Relaxed surfaces of Cu3CoMg5O9 (P-1)

Miller indices refer to the conventional cell with roughly a = 13.8 Å, b = 8.2 Å, c = 3.1 Å, alpha = 90.0°, beta = 90.1°, gamma = 81.5°. A slab's termination, or an adsorbate's site, needn't be the most stable one. Unless it was free, the lattice is the bulk crystal's, which may come from another functional.

A (40-1) slab with OH added as an adsorbate (8 Co, 24 Cu, 1 H, 40 Mg and 73 O atoms, net moment 0.8 μB), relaxed in r2SCAN with the first 72 atoms held:
146
Lattice="8.2145 0 0 2.0699 18.274 0 0 0 22.3485" pbc="T T F"
O 6.199 11.818 6.041
O 4.122 9.809 6.072
O 8.199 9.797 6.065
Cu 2.064 9.88 6.087
Cu 6.173 9.873 6.076
O 2.033 11.815 6.064
O 2.056 7.913 6.34
Cu 4.112 7.931 6.33
O 6.167 7.907 6.344
Cu 8.22 7.924 6.324
Mg 4.122 11.844 6.3
Co 8.228 11.827 6.279
Mg 2.052 13.903 6.398
O 4.119 13.921 6.386
Mg 6.188 13.904 6.392
O 8.229 13.964 6.36
O 2.069 16.025 6.54
O 6.173 16.029 6.54
Cu 2.053 5.986 6.562
Cu 6.164 5.977 6.562
Mg 4.123 15.991 6.583
Mg 8.226 16.012 6.567
O 8.229 18.117 6.648
O 4.105 1.932 6.726
O 8.215 1.906 6.731
O 4.11 6.029 6.744
O 8.228 6.022 6.746
Mg 2.071 18.074 6.692
O 4.121 18.109 6.658
Mg 6.173 18.087 6.693
Mg 2.051 1.885 6.772
Mg 6.162 1.892 6.773
O 2.055 4.019 6.777
Mg 4.107 3.976 6.823
O 6.161 4.022 6.789
Co 8.227 3.96 6.791
O 4.126 11.802 8.375
O 8.211 11.813 8.357
O 2.064 13.794 8.445
O 6.172 13.802 8.448
Cu 2.067 11.869 8.62
Cu 6.178 11.866 8.593
Mg 4.12 13.825 8.601
Co 8.232 13.864 8.574
O 2.048 9.944 8.748
Cu 4.111 9.936 8.696
Cu 8.221 9.94 8.695
Mg 2.06 15.889 8.677
O 4.12 15.911 8.696
Mg 6.182 15.886 8.682
O 8.227 15.948 8.664
O 6.177 9.947 8.798
O 2.068 18.024 8.801
Mg 4.121 17.997 8.792
O 6.173 18.028 8.802
Mg 8.228 18.012 8.783
Mg 8.211 1.847 8.868
O 2.05 1.865 8.864
Mg 4.103 1.855 8.871
O 6.156 1.869 8.861
O 8.207 3.946 8.943
Mg 2.038 3.995 8.926
O 4.102 3.985 8.912
Mg 6.169 3.997 8.926
Mg 4.104 6.082 8.937
Co 8.204 6.069 8.914
Cu 2.044 8.025 8.87
Cu 6.164 8.028 8.87
O 2.054 6.081 9.078
O 6.156 6.085 9.088
O 4.115 8.091 9.127
O 8.214 8.09 9.167
O 4.107 13.834 10.72
O 8.222 13.846 10.684
O 2.068 15.833 10.757
O 6.165 15.835 10.769
Mg 4.117 15.854 10.905
Co 8.233 15.89 10.936
Mg 2.032 17.934 10.93
O 4.118 17.938 10.936
Mg 6.205 17.933 10.934
O 8.225 17.965 10.881
Mg 2.048 1.791 10.978
O 4.098 1.792 10.98
Mg 6.154 1.775 10.99
O 8.212 1.785 10.985
O 2.047 3.901 11.045
O 6.154 3.904 11.046
O 2.045 11.979 11.05
Cu 2.058 13.901 10.974
Cu 6.178 13.903 10.975
Mg 4.103 3.918 11.057
Mg 8.205 3.903 11.068
O 6.174 11.982 11.093
Cu 8.216 11.991 11.148
Mg 2.041 6.03 11.167
O 4.102 6.017 11.151
Mg 6.161 6.026 11.172
O 8.209 5.983 11.181
Mg 4.102 8.096 11.248
Cu 6.156 10.057 11.225
Cu 4.112 11.991 11.151
Co 8.205 8.059 11.273
Cu 2.045 10.06 11.252
O 2.047 8.126 11.396
O 6.16 8.132 11.399
O 4.096 10.124 11.469
O 8.224 10.112 11.487
O 2.048 17.9 13.034
O 6.183 17.905 13.036
Mg 4.118 17.955 13.023
O 2.047 1.718 13.119
O 6.152 1.746 13.09
Mg 4.108 1.759 13.08
Mg 8.198 1.755 13.087
O 4.105 15.897 13.097
O 8.213 15.925 13.082
Mg 2.05 3.831 13.157
O 4.1 3.82 13.187
Mg 6.151 3.844 13.158
O 8.208 3.812 13.197
O 2.048 5.902 13.306
Mg 4.099 5.927 13.266
O 6.153 5.905 13.306
Mg 8.21 5.907 13.28
Cu 2.057 15.956 13.257
Cu 6.174 15.954 13.26
Mg 6.168 8.017 13.448
Mg 2.036 8.015 13.452
O 4.103 8.011 13.459
O 8.207 7.972 13.475
Mg 4.102 10.085 13.544
O 2.042 14.023 13.496
Cu 4.111 14.003 13.511
O 6.177 14.021 13.499
Cu 8.215 14.016 13.507
Co 8.224 17.992 13.456
Co 8.209 10.107 13.564
Cu 6.162 12.058 13.749
O 2.012 10.114 13.797
O 6.199 10.116 13.78
Cu 2.047 12.061 13.759
O 4.102 12.122 13.762
O 8.228 12.137 13.773
O 8.245 18.08 15.266
H 8.288 17.235 15.728

A (40-1) slab with OH added as an adsorbate (8 Co, 24 Cu, 1 H, 40 Mg and 73 O atoms, net moment 1 μB), relaxed in r2SCAN with the first 72 atoms held:
146
Lattice="8.2145 0 0 2.0699 18.274 0 0 0 22.3485" pbc="T T F"
O 6.199 11.818 6.041
O 4.122 9.809 6.072
O 8.199 9.797 6.065
Cu 2.064 9.88 6.087
Cu 6.173 9.873 6.076
O 2.033 11.815 6.064
O 2.056 7.913 6.34
Cu 4.112 7.931 6.33
O 6.167 7.907 6.344
Cu 8.22 7.924 6.324
Mg 4.122 11.844 6.3
Co 8.228 11.827 6.279
Mg 2.052 13.903 6.398
O 4.119 13.921 6.386
Mg 6.188 13.904 6.392
O 8.229 13.964 6.36
O 2.069 16.025 6.54
O 6.173 16.029 6.54
Cu 2.053 5.986 6.562
Cu 6.164 5.977 6.562
Mg 4.123 15.991 6.583
Mg 8.226 16.012 6.567
O 8.229 18.117 6.648
O 4.105 1.932 6.726
O 8.215 1.906 6.731
O 4.11 6.029 6.744
O 8.228 6.022 6.746
Mg 2.071 18.074 6.692
O 4.121 18.109 6.658
Mg 6.173 18.087 6.693
Mg 2.051 1.885 6.772
Mg 6.162 1.892 6.773
O 2.055 4.019 6.777
Mg 4.107 3.976 6.823
O 6.161 4.022 6.789
Co 8.227 3.96 6.791
O 4.126 11.802 8.375
O 8.211 11.813 8.357
O 2.064 13.794 8.445
O 6.172 13.802 8.448
Cu 2.067 11.869 8.62
Cu 6.178 11.866 8.593
Mg 4.12 13.825 8.601
Co 8.232 13.864 8.574
O 2.048 9.944 8.748
Cu 4.111 9.936 8.696
Cu 8.221 9.94 8.695
Mg 2.06 15.889 8.677
O 4.12 15.911 8.696
Mg 6.182 15.886 8.682
O 8.227 15.948 8.664
O 6.177 9.947 8.798
O 2.068 18.024 8.801
Mg 4.121 17.997 8.792
O 6.173 18.028 8.802
Mg 8.228 18.012 8.783
Mg 8.211 1.847 8.868
O 2.05 1.865 8.864
Mg 4.103 1.855 8.871
O 6.156 1.869 8.861
O 8.207 3.946 8.943
Mg 2.038 3.995 8.926
O 4.102 3.985 8.912
Mg 6.169 3.997 8.926
Mg 4.104 6.082 8.937
Co 8.204 6.069 8.914
Cu 2.044 8.025 8.87
Cu 6.164 8.028 8.87
O 2.054 6.081 9.078
O 6.156 6.085 9.088
O 4.115 8.091 9.127
O 8.214 8.09 9.167
O 4.1 13.838 10.721
O 8.214 13.858 10.678
O 2.064 15.842 10.76
O 6.162 15.848 10.771
Mg 4.113 15.85 10.908
Co 8.229 15.87 10.932
Mg 2.053 17.937 10.923
O 4.118 17.939 10.936
Mg 6.181 17.938 10.922
O 8.229 17.977 10.905
Mg 2.048 1.801 10.974
O 4.106 1.783 10.982
Mg 6.16 1.812 10.984
O 8.209 1.781 10.992
O 2.049 3.881 11.026
O 2.042 11.983 11.041
Cu 2.055 13.906 10.983
Cu 6.166 13.911 10.976
Mg 4.103 3.934 11.051
O 6.159 3.904 11.051
Mg 8.212 3.94 11.084
O 4.118 6.024 11.128
O 8.201 6.001 11.101
Cu 4.096 11.987 11.138
O 6.15 11.992 11.084
Cu 8.206 12.012 11.1
Mg 2.02 6.032 11.166
Mg 6.188 6.031 11.175
Mg 4.056 8.086 11.244
Co 8.202 8.062 11.235
Cu 6.14 10.069 11.2
O 1.966 8.137 11.346
O 6.188 8.136 11.329
Cu 2.024 10.059 11.258
O 4.08 10.112 11.448
O 8.199 10.148 11.377
Mg 4.115 17.953 13.025
O 2.052 1.718 13.117
O 6.156 1.741 13.118
Mg 4.108 1.775 13.076
Mg 8.208 1.77 13.083
Mg 2.058 3.843 13.137
O 8.163 8.107 13.106
O 4.097 15.89 13.105
O 8.203 15.897 13.101
O 2.058 17.896 13.06
O 6.167 17.899 13.071
Co 8.208 17.969 13.058
O 4.121 3.816 13.176
O 8.213 3.814 13.22
Mg 6.168 3.871 13.161
O 2.086 5.857 13.166
Mg 4.096 5.925 13.24
O 6.177 5.937 13.32
Cu 2.05 15.945 13.285
Cu 6.161 15.936 13.285
O 4.077 8 13.417
Mg 6.126 8.024 13.385
Mg 4.057 10.059 13.517
Co 8.192 10.115 13.459
O 2.035 14.008 13.494
Cu 4.093 13.986 13.508
O 6.148 14.003 13.499
Cu 8.198 13.989 13.508
Mg 8.277 5.925 13.601
Mg 1.972 7.903 13.698
O 6.165 10.094 13.737
Cu 6.132 12.036 13.734
O 1.988 10.099 13.771
Cu 2.026 12.041 13.761
O 4.079 12.102 13.753
O 8.196 12.104 13.76
O 0.89 6.915 15.194
H 8.657 7.355 15.918

A (40-1) slab (8 Co, 24 Cu, 40 Mg and 72 O atoms), relaxed in r2SCAN with the first 72 atoms held:
144
Lattice="8.2145 0 0 2.0699 18.274 0 0 0 22.3485" pbc="T T F"
O 6.199 11.818 6.041
O 4.122 9.809 6.072
O 8.199 9.797 6.065
Cu 2.064 9.88 6.087
Cu 6.173 9.873 6.076
O 2.033 11.815 6.064
O 2.056 7.913 6.34
Cu 4.112 7.931 6.33
O 6.167 7.907 6.344
Cu 8.22 7.924 6.324
Mg 4.122 11.844 6.3
Co 8.228 11.827 6.279
Mg 2.052 13.903 6.398
O 4.119 13.921 6.386
Mg 6.188 13.904 6.392
O 8.229 13.964 6.36
O 2.069 16.025 6.54
O 6.173 16.029 6.54
Cu 2.053 5.986 6.562
Cu 6.164 5.977 6.562
Mg 4.123 15.991 6.583
Mg 8.226 16.012 6.567
O 8.229 18.117 6.648
O 4.105 1.932 6.726
O 8.215 1.906 6.731
O 4.11 6.029 6.744
O 8.228 6.022 6.746
Mg 2.071 18.074 6.692
O 4.121 18.109 6.658
Mg 6.173 18.087 6.693
Mg 2.051 1.885 6.772
Mg 6.162 1.892 6.773
O 2.055 4.019 6.777
Mg 4.107 3.976 6.823
O 6.161 4.022 6.789
Co 8.227 3.96 6.791
O 4.126 11.802 8.375
O 8.211 11.813 8.357
O 2.064 13.794 8.445
O 6.172 13.802 8.448
Cu 2.067 11.869 8.62
Cu 6.178 11.866 8.593
Mg 4.12 13.825 8.601
Co 8.232 13.864 8.574
O 2.048 9.944 8.748
Cu 4.111 9.936 8.696
Cu 8.221 9.94 8.695
Mg 2.06 15.889 8.677
O 4.12 15.911 8.696
Mg 6.182 15.886 8.682
O 8.227 15.948 8.664
O 6.177 9.947 8.798
O 2.068 18.024 8.801
Mg 4.121 17.997 8.792
O 6.173 18.028 8.802
Mg 8.228 18.012 8.783
Mg 8.211 1.847 8.868
O 2.05 1.865 8.864
Mg 4.103 1.855 8.871
O 6.156 1.869 8.861
O 8.207 3.946 8.943
Mg 2.038 3.995 8.926
O 4.102 3.985 8.912
Mg 6.169 3.997 8.926
Mg 4.104 6.082 8.937
Co 8.204 6.069 8.914
Cu 2.044 8.025 8.87
Cu 6.164 8.028 8.87
O 2.054 6.081 9.078
O 6.156 6.085 9.088
O 4.115 8.091 9.127
O 8.214 8.09 9.167
O 4.107 13.833 10.721
O 8.22 13.834 10.683
O 2.065 15.841 10.76
O 6.167 15.844 10.77
Mg 4.117 15.843 10.911
Co 8.231 15.858 10.932
Mg 2.053 17.929 10.921
O 4.118 17.94 10.935
Mg 6.182 17.93 10.921
O 8.228 17.981 10.905
Mg 2.048 1.796 10.976
O 4.1 1.786 10.983
Mg 6.154 1.805 10.98
O 8.209 1.782 10.986
O 2.047 3.896 11.046
O 6.153 3.901 11.047
Cu 2.057 13.897 10.978
Cu 6.178 13.9 10.978
Mg 4.099 3.928 11.056
Mg 8.207 3.912 11.065
O 2.046 11.977 11.051
O 6.171 11.98 11.102
Mg 2.038 6.039 11.166
O 4.101 6.014 11.152
Mg 6.161 6.035 11.17
O 8.208 5.976 11.185
Mg 4.1 8.099 11.248
Cu 6.154 10.055 11.23
Cu 4.11 11.988 11.152
Cu 8.215 11.984 11.155
Co 8.203 8.06 11.274
Cu 2.042 10.058 11.255
O 2.049 8.123 11.4
O 6.156 8.129 11.404
O 4.094 10.122 11.474
O 8.226 10.109 11.493
Mg 4.113 17.948 13.024
O 2.045 1.718 13.122
O 6.149 1.746 13.115
Mg 4.1 1.766 13.075
Mg 8.202 1.758 13.074
O 4.109 15.895 13.103
O 8.207 15.902 13.1
O 2.06 17.903 13.057
O 6.165 17.906 13.07
Co 8.209 17.964 13.053
Mg 2.048 3.837 13.155
O 4.098 3.816 13.19
O 8.205 3.807 13.2
Mg 6.149 3.85 13.155
O 2.047 5.895 13.308
Mg 4.097 5.934 13.265
O 6.151 5.899 13.308
Mg 8.208 5.912 13.28
Cu 2.056 15.947 13.285
Cu 6.168 15.939 13.286
Mg 2.031 8.02 13.456
O 4.101 8.003 13.463
Mg 6.168 8.021 13.451
O 8.205 7.959 13.487
Mg 4.099 10.08 13.549
O 2.054 14.017 13.506
Cu 4.109 13.994 13.52
O 6.163 14.011 13.512
Cu 8.214 14 13.524
Co 8.207 10.097 13.572
O 2.02 10.105 13.809
O 6.188 10.108 13.785
Cu 6.157 12.045 13.761
Cu 2.046 12.051 13.773
O 4.098 12.115 13.776
O 8.234 12.127 13.786

A (40-1) slab (8 Co, 24 Cu, 40 Mg and 72 O atoms), relaxed in HSE06+D4 with the first 72 atoms held:
144
Lattice="8.2145 0 0 2.0699 18.274 0 0 0 22.3485" pbc="T T F"
O 6.199 11.818 6.041
O 4.122 9.809 6.072
O 8.199 9.797 6.065
Cu 2.064 9.88 6.087
Cu 6.173 9.873 6.076
O 2.033 11.815 6.064
O 2.056 7.913 6.34
Cu 4.112 7.931 6.33
O 6.167 7.907 6.344
Cu 8.22 7.924 6.324
Mg 4.122 11.844 6.3
Co 8.228 11.827 6.279
Mg 2.052 13.903 6.398
O 4.119 13.921 6.386
Mg 6.188 13.904 6.392
O 8.229 13.964 6.36
O 2.069 16.025 6.54
O 6.173 16.029 6.54
Cu 2.053 5.986 6.562
Cu 6.164 5.977 6.562
Mg 4.123 15.991 6.583
Mg 8.226 16.012 6.567
O 8.229 18.117 6.648
O 4.105 1.932 6.726
O 8.215 1.906 6.731
O 4.11 6.029 6.744
O 8.228 6.022 6.746
Mg 2.071 18.074 6.692
O 4.121 18.109 6.658
Mg 6.173 18.087 6.693
Mg 2.051 1.885 6.772
Mg 6.162 1.892 6.773
O 2.055 4.019 6.777
Mg 4.107 3.976 6.823
O 6.161 4.022 6.789
Co 8.227 3.96 6.791
O 4.126 11.802 8.375
O 8.211 11.813 8.357
O 2.064 13.794 8.445
O 6.172 13.802 8.448
Cu 2.067 11.869 8.62
Cu 6.178 11.866 8.593
Mg 4.12 13.825 8.601
Co 8.232 13.864 8.574
O 2.048 9.944 8.748
Cu 4.111 9.936 8.696
Cu 8.221 9.94 8.695
Mg 2.06 15.889 8.677
O 4.12 15.911 8.696
Mg 6.182 15.886 8.682
O 8.227 15.948 8.664
O 6.177 9.947 8.798
O 2.068 18.024 8.801
Mg 4.121 17.997 8.792
O 6.173 18.028 8.802
Mg 8.228 18.012 8.783
Mg 8.211 1.847 8.868
O 2.05 1.865 8.864
Mg 4.103 1.855 8.871
O 6.156 1.869 8.861
O 8.207 3.946 8.943
Mg 2.038 3.995 8.926
O 4.102 3.985 8.912
Mg 6.169 3.997 8.926
Mg 4.104 6.082 8.937
Co 8.204 6.069 8.914
Cu 2.044 8.025 8.87
Cu 6.164 8.028 8.87
O 2.054 6.081 9.078
O 6.156 6.085 9.088
O 4.115 8.091 9.127
O 8.214 8.09 9.167
O 4.115 13.841 10.712
O 8.223 13.842 10.736
O 2.078 15.842 10.755
O 6.156 15.845 10.761
Cu 2.06 13.898 10.93
Cu 6.176 13.9 10.924
Mg 4.117 15.857 10.868
Co 8.228 15.88 10.882
Mg 2.056 17.939 10.896
O 4.119 17.949 10.905
Mg 6.179 17.942 10.894
O 8.228 17.99 10.885
Mg 2.049 1.804 10.953
O 4.102 1.788 10.961
Mg 6.156 1.811 10.957
O 8.21 1.783 10.965
O 2.05 3.893 11.023
Mg 4.102 3.93 11.032
O 6.154 3.896 11.024
Mg 8.209 3.914 11.043
O 2.056 11.977 11.014
O 6.17 11.98 11.046
Mg 2.042 6.033 11.147
O 4.104 6.001 11.123
Cu 4.115 11.981 11.111
Cu 8.219 11.981 11.111
Mg 6.165 6.031 11.152
O 8.212 5.959 11.161
Mg 4.108 8.08 11.227
Cu 2.05 10.046 11.203
Cu 6.167 10.046 11.195
Co 8.214 8.048 11.262
O 2.073 8.113 11.35
O 6.143 8.116 11.353
O 4.102 10.107 11.387
O 8.223 10.111 11.383
Mg 4.1 1.775 13.033
Mg 8.208 1.766 13.034
O 2.076 17.91 13.025
O 6.155 17.912 13.031
Mg 4.116 17.965 12.974
Co 8.21 17.98 13.019
O 2.049 1.726 13.085
O 6.152 1.753 13.087
Mg 2.05 3.841 13.113
Mg 6.153 3.852 13.116
O 4.113 15.912 13.053
O 8.218 15.918 13.098
O 4.101 3.816 13.155
O 8.209 3.806 13.169
Mg 4.102 5.929 13.221
Mg 8.213 5.91 13.239
Cu 2.061 15.958 13.208
Cu 6.166 15.953 13.207
O 2.053 5.892 13.269
O 6.155 5.896 13.271
Mg 2.048 8.013 13.396
O 4.106 7.989 13.411
Mg 6.167 8.019 13.391
O 2.06 14.028 13.417
Cu 4.112 14.002 13.425
O 6.167 14.026 13.423
Cu 8.218 14.008 13.441
O 8.214 7.952 13.454
Mg 4.109 10.066 13.465
Co 8.224 10.07 13.508
Cu 2.055 12.043 13.635
Cu 6.164 12.042 13.624
O 4.109 12.117 13.621
O 8.224 12.131 13.645
O 2.062 10.1 13.702
O 6.158 10.103 13.688

A (40-1) slab with OH added as an adsorbate (8 Co, 24 Cu, 1 H, 40 Mg and 73 O atoms, net moment 1 μB), relaxed in HSE06+D4 with the first 72 atoms held:
146
Lattice="8.2145 0 0 2.0699 18.274 0 0 0 22.3485" pbc="T T F"
O 6.199 11.818 6.041
O 4.122 9.809 6.072
O 8.199 9.797 6.065
Cu 2.064 9.88 6.087
Cu 6.173 9.873 6.076
O 2.033 11.815 6.064
O 2.056 7.913 6.34
Cu 4.112 7.931 6.33
O 6.167 7.907 6.344
Cu 8.22 7.924 6.324
Mg 4.122 11.844 6.3
Co 8.228 11.827 6.279
Mg 2.052 13.903 6.398
O 4.119 13.921 6.386
Mg 6.188 13.904 6.392
O 8.229 13.964 6.36
O 2.069 16.025 6.54
O 6.173 16.029 6.54
Cu 2.053 5.986 6.562
Cu 6.164 5.977 6.562
Mg 4.123 15.991 6.583
Mg 8.226 16.012 6.567
O 8.229 18.117 6.648
O 4.105 1.932 6.726
O 8.215 1.906 6.731
O 4.11 6.029 6.744
O 8.228 6.022 6.746
Mg 2.071 18.074 6.692
O 4.121 18.109 6.658
Mg 6.173 18.087 6.693
Mg 2.051 1.885 6.772
Mg 6.162 1.892 6.773
O 2.055 4.019 6.777
Mg 4.107 3.976 6.823
O 6.161 4.022 6.789
Co 8.227 3.96 6.791
O 4.126 11.802 8.375
O 8.211 11.813 8.357
O 2.064 13.794 8.445
O 6.172 13.802 8.448
Cu 2.067 11.869 8.62
Cu 6.178 11.866 8.593
Mg 4.12 13.825 8.601
Co 8.232 13.864 8.574
O 2.048 9.944 8.748
Cu 4.111 9.936 8.696
Cu 8.221 9.94 8.695
Mg 2.06 15.889 8.677
O 4.12 15.911 8.696
Mg 6.182 15.886 8.682
O 8.227 15.948 8.664
O 6.177 9.947 8.798
O 2.068 18.024 8.801
Mg 4.121 17.997 8.792
O 6.173 18.028 8.802
Mg 8.228 18.012 8.783
Mg 8.211 1.847 8.868
O 2.05 1.865 8.864
Mg 4.103 1.855 8.871
O 6.156 1.869 8.861
O 8.207 3.946 8.943
Mg 2.038 3.995 8.926
O 4.102 3.985 8.912
Mg 6.169 3.997 8.926
Mg 4.104 6.082 8.937
Co 8.204 6.069 8.914
Cu 2.044 8.025 8.87
Cu 6.164 8.028 8.87
O 2.054 6.081 9.078
O 6.156 6.085 9.088
O 4.115 8.091 9.127
O 8.214 8.09 9.167
O 4.114 13.841 10.713
O 8.221 13.848 10.75
O 2.079 15.837 10.754
O 6.153 15.838 10.758
Mg 2.049 1.801 10.948
Cu 2.057 13.899 10.926
Cu 6.175 13.898 10.921
Mg 4.117 15.859 10.856
Co 8.225 15.909 10.88
Mg 2.042 17.944 10.891
O 4.118 17.947 10.906
Mg 6.197 17.942 10.893
O 8.226 17.983 10.902
O 4.099 1.792 10.954
Mg 6.155 1.787 10.956
O 8.213 1.785 10.961
O 2.05 3.892 11.025
Mg 4.104 3.924 11.031
O 6.155 3.89 11.028
Mg 8.208 3.908 11.043
O 2.056 11.978 11.016
O 6.169 11.979 11.047
Mg 2.042 6.029 11.148
O 4.105 6 11.125
Cu 4.113 11.981 11.11
Cu 8.219 11.984 11.114
Mg 6.166 6.029 11.152
O 8.212 5.957 11.163
Mg 4.107 8.079 11.228
Cu 2.05 10.045 11.203
Cu 6.167 10.045 11.194
Co 8.214 8.047 11.264
O 2.073 8.111 11.351
O 6.143 8.116 11.354
O 4.101 10.107 11.388
O 8.223 10.112 11.381
Mg 4.098 1.768 13.026
Mg 8.212 1.763 13.035
O 4.116 15.922 13.048
O 2.046 17.911 12.987
O 6.19 17.915 12.986
Mg 4.119 17.966 12.964
O 2.049 1.715 13.082
O 6.153 1.709 13.051
Mg 2.052 3.835 13.116
Mg 6.154 3.852 13.115
O 8.221 15.957 13.074
O 4.108 3.806 13.156
O 8.205 3.797 13.169
Mg 4.104 5.927 13.223
Mg 8.213 5.907 13.241
Cu 2.066 15.959 13.174
Cu 6.168 15.959 13.174
O 2.054 5.887 13.271
O 6.156 5.894 13.27
Co 8.223 17.998 13.347
Mg 2.049 8.013 13.397
O 4.107 7.99 13.412
Mg 6.169 8.018 13.391
O 2.056 14.037 13.416
Cu 4.116 14.01 13.422
O 6.178 14.038 13.421
Cu 8.222 14.023 13.425
O 8.215 7.952 13.454
Mg 4.109 10.069 13.463
Co 8.224 10.076 13.505
Cu 6.167 12.049 13.619
Cu 2.056 12.05 13.63
O 4.112 12.127 13.618
O 8.226 12.144 13.637
O 2.061 10.108 13.699
O 6.161 10.11 13.683
O 8.241 18.029 15.147
H 8.305 17.17 15.571

A (40-1) slab with OH added as an adsorbate (8 Co, 24 Cu, 1 H, 40 Mg and 73 O atoms, net moment 3 μB), relaxed in HSE06+D4 with the first 72 atoms held:
146
Lattice="8.2145 0 0 2.0699 18.274 0 0 0 22.3485" pbc="T T F"
O 6.199 11.818 6.041
O 4.122 9.809 6.072
O 8.199 9.797 6.065
Cu 2.064 9.88 6.087
Cu 6.173 9.873 6.076
O 2.033 11.815 6.064
O 2.056 7.913 6.34
Cu 4.112 7.931 6.33
O 6.167 7.907 6.344
Cu 8.22 7.924 6.324
Mg 4.122 11.844 6.3
Co 8.228 11.827 6.279
Mg 2.052 13.903 6.398
O 4.119 13.921 6.386
Mg 6.188 13.904 6.392
O 8.229 13.964 6.36
O 2.069 16.025 6.54
O 6.173 16.029 6.54
Cu 2.053 5.986 6.562
Cu 6.164 5.977 6.562
Mg 4.123 15.991 6.583
Mg 8.226 16.012 6.567
O 8.229 18.117 6.648
O 4.105 1.932 6.726
O 8.215 1.906 6.731
O 4.11 6.029 6.744
O 8.228 6.022 6.746
Mg 2.071 18.074 6.692
O 4.121 18.109 6.658
Mg 6.173 18.087 6.693
Mg 2.051 1.885 6.772
Mg 6.162 1.892 6.773
O 2.055 4.019 6.777
Mg 4.107 3.976 6.823
O 6.161 4.022 6.789
Co 8.227 3.96 6.791
O 4.126 11.802 8.375
O 8.211 11.813 8.357
O 2.064 13.794 8.445
O 6.172 13.802 8.448
Cu 2.067 11.869 8.62
Cu 6.178 11.866 8.593
Mg 4.12 13.825 8.601
Co 8.232 13.864 8.574
O 2.048 9.944 8.748
Cu 4.111 9.936 8.696
Cu 8.221 9.94 8.695
Mg 2.06 15.889 8.677
O 4.12 15.911 8.696
Mg 6.182 15.886 8.682
O 8.227 15.948 8.664
O 6.177 9.947 8.798
O 2.068 18.024 8.801
Mg 4.121 17.997 8.792
O 6.173 18.028 8.802
Mg 8.228 18.012 8.783
Mg 8.211 1.847 8.868
O 2.05 1.865 8.864
Mg 4.103 1.855 8.871
O 6.156 1.869 8.861
O 8.207 3.946 8.943
Mg 2.038 3.995 8.926
O 4.102 3.985 8.912
Mg 6.169 3.997 8.926
Mg 4.104 6.082 8.937
Co 8.204 6.069 8.914
Cu 2.044 8.025 8.87
Cu 6.164 8.028 8.87
O 2.054 6.081 9.078
O 6.156 6.085 9.088
O 4.115 8.091 9.127
O 8.214 8.09 9.167
O 4.108 13.825 10.713
O 8.216 13.822 10.737
O 2.074 15.832 10.753
O 6.155 15.836 10.758
Cu 2.052 13.888 10.934
Cu 6.172 13.891 10.925
Mg 4.115 15.854 10.867
Co 8.227 15.877 10.882
Mg 2.056 17.943 10.899
O 4.12 17.945 10.904
Mg 6.18 17.946 10.895
O 8.229 17.986 10.883
Mg 2.048 1.811 10.95
O 4.108 1.793 10.956
Mg 6.164 1.82 10.961
O 8.211 1.786 10.966
O 2.042 3.895 11
Mg 4.106 3.943 11.028
O 6.174 3.919 11.025
O 2.026 11.959 11.007
O 6.178 11.965 11.027
Mg 8.216 3.953 11.063
Mg 2.027 6.04 11.147
O 4.123 6.02 11.095
O 8.205 6.108 11.092
Cu 8.21 11.947 11.053
Cu 4.101 11.964 11.102
Mg 6.187 6.035 11.156
Mg 4.054 8.062 11.218
Co 8.206 8.053 11.185
Cu 2.033 10.023 11.209
Cu 6.151 10.036 11.153
O 1.932 8.109 11.269
O 6.239 8.112 11.262
O 8.208 10.014 11.287
O 4.088 10.083 11.359
Mg 4.109 1.787 13.029
Mg 8.215 1.785 13.035
O 8.175 8.029 13.032
O 4.11 15.904 13.05
O 2.076 17.904 13.024
O 6.158 17.907 13.028
Mg 4.117 17.969 12.973
Co 8.214 17.984 13.019
O 2.055 1.731 13.075
O 6.162 1.756 13.083
O 4.125 3.818 13.133
Mg 2.061 3.856 13.098
Mg 6.174 3.881 13.121
O 2.101 5.855 13.128
O 8.214 15.909 13.084
O 8.218 3.831 13.167
Mg 4.102 5.924 13.2
Cu 6.162 15.948 13.201
Cu 2.058 15.953 13.205
O 6.171 5.931 13.281
O 4.09 7.989 13.334
Mg 6.15 8.013 13.318
Mg 4.074 10.036 13.437
Co 8.21 10.079 13.416
O 2.052 14.015 13.4
Cu 4.103 13.99 13.407
O 6.155 14.012 13.401
Cu 8.208 13.996 13.412
Mg 8.29 5.967 13.562
Mg 1.97 7.895 13.646
O 6.149 10.081 13.641
Cu 2.039 12.029 13.62
Cu 6.147 12.025 13.597
O 4.097 12.096 13.579
O 8.205 12.116 13.601
O 2.032 10.088 13.672
O 0.948 6.921 15.17
H 8.763 7.319 15.94
